Relaxed structures from a DFT study of the reaction Si-H* + MgCp2 → Si-Mg(C5H5)* + CpH (ligand exchange on a hydrogen-ended surface) on Si(100)-(2×1), with one H on each dimer atom

They can include metastable forms and reference structures, such as a clean host or a free molecule. Learned potentials proposed many of the starting structures, and made any amorphous part.

A slab (C10H34MgSi56), relaxed in r2SCAN+rVV10 with the first 32 atoms held:
101
Lattice="10.8715 0 0 0 10.8715 0 0 0 30" pbc="T T F"
H 0.806 0.806 6.005
H 6.239 0.804 6
H 1.912 1.912 6.005
H 7.35 1.914 6
H 3.524 3.524 6.005
H 8.957 3.522 6
H 4.63 4.63 6.005
H 10.068 4.632 6
H 0.804 6.239 6
H 6.242 6.242 6.005
H 7.348 7.348 6.005
H 1.914 7.35 6
H 3.522 8.957 6
H 8.959 8.959 6.005
H 4.632 10.068 6
H 10.066 10.066 6.005
Si 0 0 6.928
Si 5.436 0 6.928
Si 2.718 2.718 6.928
Si 8.154 2.718 6.928
Si 0 5.436 6.928
Si 5.436 5.436 6.928
Si 2.718 8.154 6.928
Si 8.154 8.154 6.928
Si 4.077 1.359 8.287
Si 9.513 1.359 8.287
Si 1.359 4.077 8.287
Si 6.795 4.077 8.287
Si 4.077 6.795 8.287
Si 9.513 6.795 8.287
Si 1.359 9.513 8.287
Si 6.795 9.513 8.287
Si 8.129 0.024 9.643
Si 5.46 2.694 9.643
Si 10.848 2.741 9.643
Si 8.177 5.412 9.643
Si 2.695 5.458 9.643
Si 0.023 8.131 9.643
Si 5.412 8.177 9.643
Si 2.741 10.848 9.643
Si 1.359 1.359 10.916
Si 4.079 4.075 10.916
Si 6.795 6.795 10.917
Si 9.511 9.514 10.916
Si 6.795 1.359 11.086
Si 9.512 4.076 11.084
Si 1.359 6.795 11.082
Si 4.077 9.513 11.084
Si 10.87 0.001 12.231
Si 2.719 2.717 12.231
Si 5.437 5.434 12.232
Si 8.152 8.156 12.231
Si 5.436 0 12.487
Si 8.154 2.718 12.488
Si 0 5.436 12.482
Si 2.718 8.153 12.483
Si 9.591 1.284 13.728
Si 3.998 1.433 13.726
Si 1.436 4 13.72
Si 6.72 4.155 13.729
Si 4.153 6.717 13.721
Si 9.436 6.873 13.72
Si 6.869 9.434 13.728
Si 1.281 9.589 13.72
Si 2.206 0.504 14.943
Si 0.512 2.213 14.943
Si 4.924 3.228 14.939
Si 3.222 4.931 14.941
Si 7.65 5.948 14.943
Si 5.94 7.642 14.944
Si 10.367 8.658 14.941
Si 8.665 10.361 14.94
H 2.574 0.115 16.335
H 0.145 2.602 16.336
H 5.297 2.85 16.335
H 2.847 5.306 16.337
H 8.04 5.582 16.336
H 5.552 8.009 16.337
H 10.742 8.282 16.337
H 8.291 10.736 16.336
H 8.216 2.78 16.581
H 5.365 10.788 16.6
C 8.196 2.78 17.662
C 5.384 10.807 17.682
H 6.644 4.312 18.136
H 9.749 1.266 18.19
H 3.831 1.458 18.184
H 6.936 9.282 18.182
C 4.575 0.748 18.516
C 9.005 1.981 18.51
C 7.367 3.588 18.482
C 6.213 10.012 18.515
Mg 6.791 1.367 18.85
C 7.663 3.288 19.835
C 4.904 0.457 19.864
C 8.675 2.295 19.853
C 5.916 10.335 19.863
H 4.453 0.904 20.737
H 9.126 1.863 20.734
H 7.205 3.745 20.7
H 6.373 9.893 20.736

A slab (C10H34MgSi56), relaxed in r2SCAN+rVV10 with the first 32 atoms held:
101
Lattice="10.8715 0 0 0 10.8715 0 0 0 30" pbc="T T F"
H 0.806 0.806 6.005
H 6.239 0.804 6
H 1.912 1.912 6.005
H 7.35 1.914 6
H 3.524 3.524 6.005
H 8.957 3.522 6
H 4.63 4.63 6.005
H 10.068 4.632 6
H 0.804 6.239 6
H 6.242 6.242 6.005
H 7.348 7.348 6.005
H 1.914 7.35 6
H 3.522 8.957 6
H 8.959 8.959 6.005
H 4.632 10.068 6
H 10.066 10.066 6.005
Si 0 0 6.928
Si 5.436 0 6.928
Si 2.718 2.718 6.928
Si 8.154 2.718 6.928
Si 0 5.436 6.928
Si 5.436 5.436 6.928
Si 2.718 8.154 6.928
Si 8.154 8.154 6.928
Si 4.077 1.359 8.287
Si 9.513 1.359 8.287
Si 1.359 4.077 8.287
Si 6.795 4.077 8.287
Si 4.077 6.795 8.287
Si 9.513 6.795 8.287
Si 1.359 9.513 8.287
Si 6.795 9.513 8.287
Si 8.132 0.025 9.644
Si 5.461 2.695 9.643
Si 10.847 2.74 9.644
Si 8.177 5.411 9.643
Si 2.695 5.46 9.643
Si 0.023 8.132 9.644
Si 5.411 8.177 9.643
Si 2.74 10.848 9.643
Si 1.357 1.358 10.918
Si 4.079 4.079 10.915
Si 6.793 6.792 10.915
Si 9.514 9.515 10.918
Si 6.798 1.361 11.085
Si 9.51 4.073 11.085
Si 1.359 6.796 11.084
Si 4.076 9.513 11.083
Si 0.001 0 12.241
Si 2.719 2.72 12.225
Si 5.438 5.434 12.236
Si 8.152 8.153 12.225
Si 5.437 0.002 12.481
Si 8.153 2.718 12.496
Si 10.869 5.434 12.48
Si 2.718 8.154 12.486
Si 9.591 1.28 13.74
Si 4.004 1.443 13.715
Si 1.437 4.002 13.716
Si 6.716 4.155 13.738
Si 4.153 6.72 13.725
Si 9.429 6.867 13.714
Si 6.87 9.434 13.717
Si 1.285 9.587 13.733
Si 2.227 0.51 14.94
Si 0.522 2.213 14.944
Si 4.919 3.229 14.949
Si 3.22 4.932 14.941
Si 7.644 5.951 14.948
Si 5.941 7.651 14.941
Si 10.364 8.644 14.939
Si 8.66 10.349 14.943
H 2.625 0.142 16.332
H 0.164 2.605 16.34
H 5.278 2.85 16.345
H 2.834 5.309 16.333
H 8.023 5.592 16.344
H 5.566 8.036 16.334
H 10.731 8.248 16.332
H 8.272 10.707 16.34
H 8.247 2.558 16.464
H 0.237 10.632 17.192
C 8.126 2.677 17.532
H 6.556 1.172 18.03
H 9.573 4.306 18.017
C 0.088 10.798 18.249
C 7.234 1.946 18.358
C 8.827 3.6 18.351
H 1.549 1.549 18.706
H 9.386 9.304 18.767
C 0.781 0.87 19.048
Mg 9.403 1.455 19.038
C 10.051 10.096 19.08
C 7.382 2.419 19.686
C 8.367 3.439 19.682
C 0.301 0.75 20.376
C 10.183 10.606 20.397
H 6.836 2.067 20.549
H 8.701 4.004 20.54
H 0.638 1.325 21.227
H 9.634 10.272 21.265

A slab (C10H34MgSi56), relaxed in r2SCAN+rVV10 with the first 32 atoms held:
101
Lattice="10.8715 0 0 0 10.8715 0 0 0 30" pbc="T T F"
H 0.806 0.806 6.005
H 6.239 0.804 6
H 1.912 1.912 6.005
H 7.35 1.914 6
H 3.524 3.524 6.005
H 8.957 3.522 6
H 4.63 4.63 6.005
H 10.068 4.632 6
H 0.804 6.239 6
H 6.242 6.242 6.005
H 7.348 7.348 6.005
H 1.914 7.35 6
H 3.522 8.957 6
H 8.959 8.959 6.005
H 4.632 10.068 6
H 10.066 10.066 6.005
Si 0 0 6.928
Si 5.436 0 6.928
Si 2.718 2.718 6.928
Si 8.154 2.718 6.928
Si 0 5.436 6.928
Si 5.436 5.436 6.928
Si 2.718 8.154 6.928
Si 8.154 8.154 6.928
Si 4.077 1.359 8.287
Si 9.513 1.359 8.287
Si 1.359 4.077 8.287
Si 6.795 4.077 8.287
Si 4.077 6.795 8.287
Si 9.513 6.795 8.287
Si 1.359 9.513 8.287
Si 6.795 9.513 8.287
Si 8.13 0.023 9.644
Si 5.458 2.695 9.644
Si 10.847 2.742 9.643
Si 8.176 5.413 9.642
Si 2.695 5.459 9.644
Si 0.023 8.13 9.644
Si 5.413 8.177 9.643
Si 2.742 10.848 9.642
Si 1.36 1.36 10.913
Si 4.077 4.077 10.92
Si 6.794 6.793 10.917
Si 9.512 9.511 10.918
Si 6.794 1.36 11.085
Si 9.511 4.078 11.083
Si 1.359 6.795 11.085
Si 4.078 9.513 11.084
Si 0.005 0 12.227
Si 2.716 2.718 12.232
Si 5.438 5.435 12.236
Si 8.153 8.151 12.233
Si 5.435 0 12.486
Si 8.151 2.721 12.485
Si 10.869 5.436 12.485
Si 2.72 8.154 12.485
Si 9.594 1.285 13.714
Si 3.998 1.437 13.725
Si 1.433 4.001 13.725
Si 6.719 4.156 13.733
Si 4.155 6.719 13.726
Si 9.432 6.867 13.727
Si 6.871 9.433 13.725
Si 1.284 9.59 13.723
Si 2.21 0.508 14.946
Si 0.505 2.211 14.943
Si 4.922 3.229 14.943
Si 3.221 4.932 14.943
Si 10.369 8.656 14.938
Si 8.671 10.363 14.923
Si 7.649 5.941 14.96
Si 5.944 7.645 14.95
H 2.588 0.131 16.341
H 0.12 2.589 16.336
H 5.287 2.857 16.339
H 2.843 5.308 16.338
H 5.558 8.03 16.342
H 10.745 8.279 16.331
H 8.303 10.752 16.313
H 8.029 5.563 16.353
H 7.657 2.055 17.01
H 7.862 8.641 17.537
C 7.627 2.084 18.089
H 5.466 1.744 18.54
H 9.749 2.502 18.636
C 8.056 8.879 18.573
H 10.252 9.28 18.596
C 6.47 1.925 18.896
C 8.73 2.324 18.948
C 9.317 9.213 19.133
Mg 7.923 0.182 19.417
H 6.049 8.645 19.514
C 7.098 8.877 19.618
C 6.86 2.073 20.251
C 8.254 2.319 20.283
C 9.136 9.412 20.525
C 7.766 9.205 20.824
H 6.207 2.016 21.109
H 8.849 2.485 21.168
H 9.909 9.669 21.235
H 7.312 9.277 21.802

A slab (C10H34MgSi56), relaxed in r2SCAN+rVV10 with the first 32 atoms held:
101
Lattice="10.8715 0 0 0 10.8715 0 0 0 30" pbc="T T F"
H 0.806 0.806 6.006
H 6.239 0.804 6
H 1.912 1.912 6.006
H 7.35 1.914 6
H 3.524 3.524 6.006
H 8.957 3.522 6
H 4.63 4.63 6.006
H 10.068 4.632 6
H 0.804 6.239 6
H 6.242 6.242 6.006
H 7.348 7.348 6.006
H 1.914 7.35 6
H 3.522 8.957 6
H 8.959 8.959 6.006
H 4.632 10.068 6
H 10.066 10.066 6.006
Si 0 0 6.928
Si 5.436 0 6.928
Si 2.718 2.718 6.928
Si 8.154 2.718 6.928
Si 0 5.436 6.928
Si 5.436 5.436 6.928
Si 2.718 8.154 6.928
Si 8.154 8.154 6.928
Si 4.077 1.359 8.287
Si 9.513 1.359 8.287
Si 1.359 4.077 8.287
Si 6.795 4.077 8.287
Si 4.077 6.795 8.287
Si 9.513 6.795 8.287
Si 1.359 9.513 8.287
Si 6.795 9.513 8.287
Si 8.129 0.025 9.643
Si 5.46 2.694 9.643
Si 10.848 2.741 9.644
Si 8.177 5.413 9.643
Si 2.695 5.459 9.644
Si 0.023 8.131 9.644
Si 5.413 8.177 9.643
Si 2.741 10.849 9.644
Si 1.359 1.359 10.917
Si 4.079 4.075 10.916
Si 6.795 6.795 10.917
Si 9.511 9.515 10.916
Si 6.795 1.359 11.086
Si 9.512 4.077 11.084
Si 1.359 6.795 11.082
Si 4.077 9.513 11.084
Si 10.87 0.001 12.231
Si 2.72 2.717 12.232
Si 5.437 5.434 12.231
Si 8.153 8.156 12.232
Si 5.436 0 12.487
Si 8.154 2.718 12.487
Si 0 5.436 12.482
Si 2.718 8.154 12.483
Si 9.591 1.285 13.727
Si 3.998 1.434 13.728
Si 1.437 4.001 13.72
Si 6.72 4.156 13.728
Si 4.154 6.717 13.72
Si 9.436 6.873 13.72
Si 6.87 9.434 13.728
Si 1.282 9.589 13.72
Si 2.206 0.504 14.943
Si 0.512 2.214 14.943
Si 4.925 3.229 14.939
Si 3.223 4.932 14.941
Si 7.65 5.948 14.943
Si 5.94 7.642 14.943
Si 10.367 8.659 14.941
Si 8.665 10.361 14.939
H 2.573 0.116 16.336
H 0.145 2.602 16.336
H 5.3 2.855 16.335
H 2.847 5.307 16.337
H 8.038 5.581 16.336
H 5.551 8.009 16.336
H 10.743 8.283 16.337
H 8.29 10.736 16.335
H 8.224 2.789 16.593
H 5.364 10.805 16.588
C 8.21 2.774 17.675
C 5.38 10.817 17.67
H 9.75 1.236 18.173
H 3.84 1.481 18.174
H 6.675 4.314 18.178
H 6.917 9.277 18.167
C 4.575 0.762 18.505
C 9.015 1.954 18.507
C 7.393 3.578 18.51
C 6.199 10.011 18.501
Mg 6.798 1.357 18.851
C 4.898 0.461 19.852
C 8.695 2.252 19.855
C 7.693 3.255 19.857
C 5.9 10.33 19.85
H 4.448 0.908 20.727
H 9.145 1.801 20.728
H 7.245 3.704 20.731
H 6.349 9.878 20.722

A slab (C5H28MgSi56), relaxed in r2SCAN+rVV10 with the first 32 atoms held:
90
Lattice="10.8715 0 0 0 10.8715 0 0 0 30" pbc="T T F"
H 0.806 0.806 6.005
H 6.239 0.804 6
H 1.912 1.912 6.005
H 7.35 1.914 6
H 3.524 3.524 6.005
H 8.957 3.522 6
H 4.63 4.63 6.005
H 10.068 4.632 6
H 0.804 6.239 6
H 6.242 6.242 6.005
H 7.348 7.348 6.005
H 1.914 7.35 6
H 3.522 8.957 6
H 8.959 8.959 6.005
H 4.632 10.068 6
H 10.066 10.066 6.005
Si 0 0 6.928
Si 5.436 0 6.928
Si 2.718 2.718 6.928
Si 8.154 2.718 6.928
Si 0 5.436 6.928
Si 5.436 5.436 6.928
Si 2.718 8.154 6.928
Si 8.154 8.154 6.928
Si 4.077 1.359 8.287
Si 9.513 1.359 8.287
Si 1.359 4.077 8.287
Si 6.795 4.077 8.287
Si 4.077 6.795 8.287
Si 9.513 6.795 8.287
Si 1.359 9.513 8.287
Si 6.795 9.513 8.287
Si 8.13 0.024 9.643
Si 5.458 2.696 9.643
Si 10.849 2.741 9.644
Si 8.178 5.409 9.642
Si 2.694 5.46 9.644
Si 0.023 8.131 9.642
Si 5.412 8.177 9.644
Si 2.743 10.848 9.643
Si 1.361 1.358 10.916
Si 4.075 4.077 10.919
Si 6.794 6.79 10.911
Si 9.514 9.513 10.914
Si 6.793 1.361 11.084
Si 9.513 4.076 11.087
Si 1.357 6.797 11.084
Si 4.077 9.513 11.086
Si 10.869 0.003 12.23
Si 2.716 2.718 12.234
Si 5.434 5.439 12.232
Si 8.152 8.151 12.221
Si 8.156 2.714 12.488
Si 10.868 5.441 12.487
Si 2.711 8.159 12.487
Si 5.441 10.869 12.486
Si 9.577 1.261 13.726
Si 4 1.433 13.726
Si 1.431 4.002 13.726
Si 6.719 4.157 13.723
Si 4.151 6.725 13.724
Si 9.433 6.883 13.725
Si 6.9 9.447 13.712
Si 1.269 9.593 13.728
Si 2.202 0.512 14.94
Si 0.493 2.211 14.934
Si 4.924 3.232 14.934
Si 3.221 4.934 14.941
Si 7.642 5.952 14.938
Si 5.947 7.665 14.925
Si 10.335 8.687 14.947
Si 8.628 10.397 15.02
H 2.578 0.136 16.339
H 0.114 2.58 16.334
H 5.301 2.86 16.332
H 2.849 5.306 16.34
H 8.014 5.577 16.337
H 5.581 8.052 16.325
H 10.746 8.274 16.324
Mg 7.692 0.117 17.319
H 4.843 0.828 18.019
C 5.796 0.665 18.501
H 6.702 2.705 18.519
C 6.778 1.655 18.764
H 5.753 9.355 18.968
C 6.276 10.299 19.002
C 7.867 1.029 19.425
C 7.556 10.523 19.573
H 8.763 1.52 19.777
H 8.176 9.781 20.055

A slab (C5H28MgSi56), relaxed in r2SCAN+rVV10 with the first 32 atoms held:
90
Lattice="10.8715 0 0 0 10.8715 0 0 0 30" pbc="T T F"
H 0.806 0.806 6.005
H 6.239 0.804 6
H 1.912 1.912 6.005
H 7.35 1.914 6
H 3.524 3.524 6.005
H 8.957 3.522 6
H 4.63 4.63 6.005
H 10.068 4.632 6
H 0.804 6.239 6
H 6.242 6.242 6.005
H 7.348 7.348 6.005
H 1.914 7.35 6
H 3.522 8.957 6
H 8.959 8.959 6.005
H 4.632 10.068 6
H 10.066 10.066 6.005
Si 0 0 6.928
Si 5.436 0 6.928
Si 2.718 2.718 6.928
Si 8.154 2.718 6.928
Si 0 5.436 6.928
Si 5.436 5.436 6.928
Si 2.718 8.154 6.928
Si 8.154 8.154 6.928
Si 4.077 1.359 8.287
Si 9.513 1.359 8.287
Si 1.359 4.077 8.287
Si 6.795 4.077 8.287
Si 4.077 6.795 8.287
Si 9.513 6.795 8.287
Si 1.359 9.513 8.287
Si 6.795 9.513 8.287
Si 8.13 0.024 9.643
Si 5.458 2.696 9.644
Si 10.849 2.741 9.644
Si 8.178 5.409 9.642
Si 2.694 5.46 9.645
Si 0.023 8.131 9.642
Si 5.412 8.176 9.644
Si 2.744 10.847 9.643
Si 1.362 1.358 10.915
Si 4.076 4.078 10.919
Si 6.795 6.79 10.914
Si 9.513 9.512 10.914
Si 6.793 1.361 11.084
Si 9.513 4.076 11.087
Si 1.357 6.796 11.085
Si 4.077 9.512 11.087
Si 0 0.002 12.226
Si 2.716 2.719 12.234
Si 5.435 5.437 12.234
Si 8.152 8.152 12.224
Si 8.156 2.714 12.488
Si 10.868 5.441 12.488
Si 2.712 8.157 12.488
Si 5.44 10.869 12.487
Si 9.579 1.259 13.72
Si 3.999 1.433 13.725
Si 1.432 4.002 13.727
Si 6.721 4.155 13.726
Si 4.152 6.723 13.727
Si 9.433 6.883 13.726
Si 6.898 9.447 13.716
Si 1.27 9.592 13.727
Si 2.202 0.511 14.94
Si 0.491 2.209 14.933
Si 4.926 3.227 14.937
Si 3.223 4.931 14.944
Si 7.642 5.952 14.941
Si 5.946 7.664 14.929
Si 10.336 8.688 14.946
Si 8.629 10.398 15.016
H 2.58 0.139 16.339
H 0.106 2.575 16.334
H 5.299 2.848 16.335
H 2.85 5.305 16.341
H 8.014 5.578 16.34
H 5.581 8.051 16.329
H 10.747 8.275 16.324
Mg 7.818 0.209 17.335
H 5.014 0.794 18.293
H 6.791 2.798 18.485
C 6.02 0.713 18.677
C 6.959 1.772 18.779
C 6.627 10.41 19.193
H 6.164 9.438 19.269
C 8.147 1.252 19.357
H 9.039 1.814 19.589
C 7.941 10.743 19.612
H 8.654 10.071 20.065

A slab (C5H28MgSi56), relaxed in r2SCAN+rVV10 with the first 32 atoms held:
90
Lattice="10.8715 0 0 0 10.8715 0 0 0 30" pbc="T T F"
H 0.806 0.806 6.005
H 6.239 0.804 6
H 1.912 1.912 6.005
H 7.35 1.914 6
H 3.524 3.524 6.005
H 8.957 3.522 6
H 4.63 4.63 6.005
H 10.068 4.632 6
H 0.804 6.239 6
H 6.242 6.242 6.005
H 7.348 7.348 6.005
H 1.914 7.35 6
H 3.522 8.957 6
H 8.959 8.959 6.005
H 4.632 10.068 6
H 10.066 10.066 6.005
Si 0 0 6.928
Si 5.436 0 6.928
Si 2.718 2.718 6.928
Si 8.154 2.718 6.928
Si 0 5.436 6.928
Si 5.436 5.436 6.928
Si 2.718 8.154 6.928
Si 8.154 8.154 6.928
Si 4.077 1.359 8.287
Si 9.513 1.359 8.287
Si 1.359 4.077 8.287
Si 6.795 4.077 8.287
Si 4.077 6.795 8.287
Si 9.513 6.795 8.287
Si 1.359 9.513 8.287
Si 6.795 9.513 8.287
Si 8.13 0.024 9.643
Si 5.458 2.696 9.643
Si 10.849 2.742 9.644
Si 8.178 5.41 9.642
Si 2.694 5.46 9.644
Si 0.023 8.131 9.642
Si 5.412 8.176 9.644
Si 2.744 10.848 9.643
Si 1.362 1.359 10.914
Si 4.076 4.078 10.919
Si 6.795 6.791 10.914
Si 9.513 9.512 10.915
Si 6.793 1.361 11.084
Si 9.513 4.077 11.087
Si 1.357 6.796 11.085
Si 4.077 9.512 11.087
Si 0 0.002 12.226
Si 2.715 2.719 12.234
Si 5.434 5.438 12.234
Si 8.151 8.152 12.225
Si 8.156 2.713 12.487
Si 10.868 5.442 12.488
Si 2.712 8.157 12.488
Si 5.44 10.869 12.487
Si 9.578 1.258 13.719
Si 3.999 1.434 13.725
Si 1.431 4.002 13.727
Si 6.72 4.155 13.724
Si 4.151 6.723 13.727
Si 9.433 6.883 13.727
Si 6.896 9.447 13.717
Si 1.27 9.593 13.727
Si 2.203 0.512 14.941
Si 0.491 2.208 14.931
Si 4.924 3.23 14.935
Si 3.221 4.932 14.943
Si 7.642 5.951 14.94
Si 5.946 7.663 14.93
Si 10.335 8.689 14.947
Si 8.627 10.397 15.017
H 2.579 0.138 16.339
H 0.107 2.576 16.332
H 5.302 2.854 16.332
H 2.849 5.304 16.341
H 8.015 5.575 16.339
H 5.58 8.049 16.331
H 10.747 8.277 16.325
Mg 7.861 0.266 17.335
H 5.147 1.118 18.342
H 7.078 2.989 18.376
C 6.157 0.982 18.701
C 7.176 1.97 18.719
C 8.339 1.389 19.288
C 6.69 10.663 19.259
H 6.156 9.735 19.402
H 9.28 1.891 19.458
C 8.039 0.043 19.622
H 8.712 10.211 20.089

A slab (C5H28MgSi56), relaxed in r2SCAN+rVV10 with the first 32 atoms held:
90
Lattice="10.8715 0 0 0 10.8715 0 0 0 30" pbc="T T F"
H 0.806 0.806 6.006
H 6.239 0.804 6
H 1.912 1.912 6.006
H 7.35 1.914 6
H 3.524 3.524 6.006
H 8.957 3.522 6
H 4.63 4.63 6.006
H 10.068 4.632 6
H 0.804 6.239 6
H 6.242 6.242 6.006
H 7.348 7.348 6.006
H 1.914 7.35 6
H 3.522 8.957 6
H 8.959 8.959 6.006
H 4.632 10.068 6
H 10.066 10.066 6.006
Si 0 0 6.928
Si 5.436 0 6.928
Si 2.718 2.718 6.928
Si 8.154 2.718 6.928
Si 0 5.436 6.928
Si 5.436 5.436 6.928
Si 2.718 8.154 6.928
Si 8.154 8.154 6.928
Si 4.077 1.359 8.287
Si 9.513 1.359 8.287
Si 1.359 4.077 8.287
Si 6.795 4.077 8.287
Si 4.077 6.795 8.287
Si 9.513 6.795 8.287
Si 1.359 9.513 8.287
Si 6.795 9.513 8.287
Si 8.13 0.024 9.644
Si 5.458 2.696 9.643
Si 10.85 2.741 9.645
Si 8.178 5.409 9.642
Si 2.694 5.46 9.644
Si 0.024 8.131 9.642
Si 5.412 8.177 9.644
Si 2.743 10.848 9.643
Si 1.361 1.358 10.917
Si 4.076 4.078 10.919
Si 6.795 6.791 10.911
Si 9.514 9.513 10.915
Si 6.794 1.362 11.084
Si 9.513 4.076 11.087
Si 1.357 6.797 11.084
Si 4.077 9.514 11.087
Si 10.869 0.004 12.23
Si 2.717 2.719 12.234
Si 5.434 5.439 12.232
Si 8.153 8.151 12.221
Si 8.156 2.714 12.489
Si 10.868 5.441 12.486
Si 2.711 8.159 12.486
Si 5.442 10.87 12.486
Si 9.577 1.261 13.727
Si 4.001 1.434 13.726
Si 1.432 4.003 13.725
Si 6.72 4.157 13.723
Si 4.151 6.725 13.724
Si 9.433 6.883 13.724
Si 6.901 9.448 13.712
Si 1.27 9.593 13.727
Si 2.203 0.512 14.94
Si 0.494 2.211 14.934
Si 4.923 3.234 14.934
Si 3.221 4.936 14.94
Si 7.642 5.953 14.938
Si 5.947 7.665 14.924
Si 10.336 8.687 14.946
Si 8.63 10.396 15.021
H 2.578 0.137 16.339
H 0.118 2.581 16.335
H 5.3 2.863 16.332
H 2.849 5.308 16.339
H 8.014 5.578 16.337
H 5.581 8.052 16.324
H 10.747 8.273 16.323
Mg 7.696 0.11 17.322
H 4.841 0.837 17.977
C 5.786 0.672 18.474
H 6.705 2.706 18.491
C 6.771 1.658 18.744
H 5.725 9.366 18.954
C 6.253 10.307 18.99
C 7.847 1.031 19.424
C 7.527 10.528 19.575
H 8.74 1.519 19.785
H 8.135 9.786 20.071

A slab (C5H28MgSi56), relaxed in r2SCAN+rVV10 with the first 32 atoms held:
90
Lattice="10.8715 0 0 0 10.8715 0 0 0 30" pbc="T T F"
H 0.806 0.806 6.006
H 6.239 0.804 6
H 1.912 1.912 6.006
H 7.35 1.914 6
H 3.524 3.524 6.006
H 8.957 3.522 6
H 4.63 4.63 6.006
H 10.068 4.632 6
H 0.804 6.239 6
H 6.242 6.242 6.006
H 7.348 7.348 6.006
H 1.914 7.35 6
H 3.522 8.957 6
H 8.959 8.959 6.006
H 4.632 10.068 6
H 10.066 10.066 6.006
Si 0 0 6.928
Si 5.436 0 6.928
Si 2.718 2.718 6.928
Si 8.154 2.718 6.928
Si 0 5.436 6.928
Si 5.436 5.436 6.928
Si 2.718 8.154 6.928
Si 8.154 8.154 6.928
Si 4.077 1.359 8.287
Si 9.513 1.359 8.287
Si 1.359 4.077 8.287
Si 6.795 4.077 8.287
Si 4.077 6.795 8.287
Si 9.513 6.795 8.287
Si 1.359 9.513 8.287
Si 6.795 9.513 8.287
Si 8.13 0.024 9.644
Si 5.458 2.695 9.644
Si 10.849 2.742 9.644
Si 8.178 5.411 9.644
Si 2.694 5.46 9.645
Si 0.023 8.131 9.643
Si 5.413 8.176 9.644
Si 2.745 10.847 9.643
Si 1.363 1.359 10.912
Si 4.076 4.078 10.919
Si 6.796 6.794 10.917
Si 9.513 9.512 10.916
Si 6.793 1.36 11.085
Si 9.513 4.077 11.087
Si 1.358 6.796 11.085
Si 4.078 9.512 11.088
Si 0.003 0.002 12.223
Si 2.715 2.72 12.233
Si 5.435 5.438 12.234
Si 8.15 8.156 12.231
Si 8.157 2.713 12.486
Si 10.868 5.442 12.488
Si 2.714 8.156 12.488
Si 5.44 10.869 12.489
Si 9.579 1.255 13.714
Si 3.997 1.434 13.723
Si 1.43 4.002 13.727
Si 6.721 4.154 13.724
Si 4.152 6.721 13.728
Si 9.433 6.883 13.728
Si 6.891 9.447 13.728
Si 1.272 9.592 13.725
Si 2.203 0.511 14.939
Si 0.49 2.205 14.928
Si 4.924 3.228 14.934
Si 3.222 4.93 14.945
Si 7.643 5.949 14.942
Si 5.945 7.659 14.936
Si 10.337 8.691 14.944
Si 8.626 10.399 15.018
H 2.578 0.138 16.338
H 0.104 2.569 16.33
H 5.304 2.843 16.33
H 2.85 5.302 16.343
H 8.018 5.569 16.339
H 5.575 8.038 16.337
H 10.749 8.282 16.323
Mg 8.157 0.331 17.392
H 6.449 2.489 18.637
H 9.108 2.866 18.743
C 7.184 1.75 18.919
C 8.587 1.949 18.977
C 6.913 0.415 19.323
C 9.184 0.74 19.416
H 5.936 10.835 19.406
H 10.24 0.576 19.577
C 8.15 10.664 19.631
H 8.279 9.653 19.988
